Relaxed crystal structures

GaPa4Se3 (Pm-3m), relaxed in r2SCAN:
{"group": "Pm-3m", "cell": {"a": 5.789}, "sites": [["Ga", "1a", 0, 0, 0], ["Se", "3c", 0, 0.5, 0.5], ["Pa", "1b", 0.5, 0.5, 0.5], ["Pa", "3d", 0.5, 0, 0]]}

Hf4GaSb3 (R3), relaxed in r2SCAN:
{"group": "R3", "cell": {"a": 7.878, "c": 9.578}, "sites": [["Hf", "3a", 0, 0, 0.14], ["Hf", "9b", 0.3599, 0.4358, 0.2873], ["Ga", "3a", 0, 0, 0.8415], ["Sb", "9b", 0.9553, 0.2301, 0.3823]]}

Pa2TcGa (Fm-3m), relaxed in r2SCAN:
{"group": "Fm-3m", "cell": {"a": 6.937}, "sites": [["Ga", "4a", 0, 0, 0], ["Tc", "4b", 0.5, 0.5, 0.5], ["Pa", "8c", 0.25, 0.25, 0.25]]}

ThGaSi (P-6m2), relaxed in r2SCAN:
{"group": "P-6m2", "cell": {"a": 4.178, "c": 4.241}, "sites": [["Th", "1a", 0, 0, 0], ["Ga", "1d", "1/3", "2/3", 0.5], ["Si", "1f", "2/3", "1/3", 0.5]]}

ThGaSi (I41md), relaxed in r2SCAN:
{"group": "I4_1md", "cell": {"a": 4.233, "c": 14.337}, "sites": [["Th", "4a", 0, 0, 0], ["Si", "4a", 0, 0, 0.4149], ["Ga", "4a", 0, 0, 0.5831]]}

Hf6GaPb (Fm-3m), relaxed in r2SCAN:
{"group": "Fm-3m", "cell": {"a": 8.762}, "sites": [["Ga", "4a", 0, 0, 0], ["Pb", "4b", 0.5, 0.5, 0.5], ["Hf", "24d", 0, 0.25, 0.25]]}

Th2Tc2Ga (Immm), relaxed in r2SCAN:
{"group": "Immm", "cell": {"a": 4.4, "b": 5.642, "c": 8.879}, "sites": [["Ga", "2a", 0, 0, 0], ["Tc", "4h", 0, 0.2171, 0.5], ["Th", "4j", 0.5, 0, 0.2934]]}

Th2Rh2Ga (Immm), relaxed in r2SCAN:
{"group": "Immm", "cell": {"a": 4.48, "b": 5.819, "c": 8.174}, "sites": [["Ga", "2a", 0, 0, 0], ["Rh", "4h", 0, 0.2464, 0.5], ["Th", "4j", 0.5, 0, 0.2991]]}

Pa6GaSi (Fm-3m), relaxed in r2SCAN:
{"group": "Fm-3m", "cell": {"a": 8.939}, "sites": [["Ga", "4a", 0, 0, 0], ["Si", "4b", 0.5, 0.5, 0.5], ["Pa", "24d", 0, 0.25, 0.25]]}

Hf6GaSb (Pm-3), relaxed in r2SCAN:
{"group": "Pm-3", "cell": {"a": 5.497}, "sites": [["Ga", "1a", 0, 0, 0], ["Sb", "1b", 0.5, 0.5, 0.5], ["Hf", "6f", 0.2465, 0, 0.5]]}

Th2GaSi3 (Imm2), relaxed in r2SCAN:
{"group": "Imm2", "cell": {"a": 4.193, "b": 4.15, "c": 14.461}, "sites": [["Th", "2a", 0, 0, 0], ["Th", "2b", 0, 0.5, 0.2583], ["Si", "2a", 0, 0, 0.4189], ["Ga", "2a", 0, 0, 0.5872], ["Si", "2b", 0, 0.5, 0.6739], ["Si", "2b", 0, 0.5, 0.8392]]}

ThGaSi (P-4m2), relaxed in r2SCAN:
{"group": "P-4m2", "cell": {"a": 4.235, "c": 14.293}, "sites": [["Th", "1a", 0, 0, 0], ["Th", "1c", 0.5, 0.5, 0.5], ["Th", "2g", 0, 0.5, 0.2399], ["Ga", "2e", 0, 0, 0.4142], ["Ga", "2g", 0, 0.5, 0.6706], ["Si", "2g", 0, 0.5, 0.8385], ["Si", "2f", 0.5, 0.5, 0.0829]]}

ThGaSi (Imma), relaxed in r2SCAN:
{"group": "Imma", "cell": {"a": 4.235, "b": 4.244, "c": 14.284}, "sites": [["Th", "4e", 0, 0.25, 0.1174], ["Ga", "4e", 0, 0.25, 0.708], ["Si", "4e", 0, 0.25, 0.5394]]}

ThGaSi (P6/mmm), relaxed in r2SCAN:
{"group": "P6/mmm", "cell": {"a": 4.195, "c": 8.434}, "sites": [["Th", "2e", 0, 0, 0.2306], ["Si", "2c", "1/3", "2/3", 0], ["Ga", "2d", "1/3", "2/3", 0.5]]}
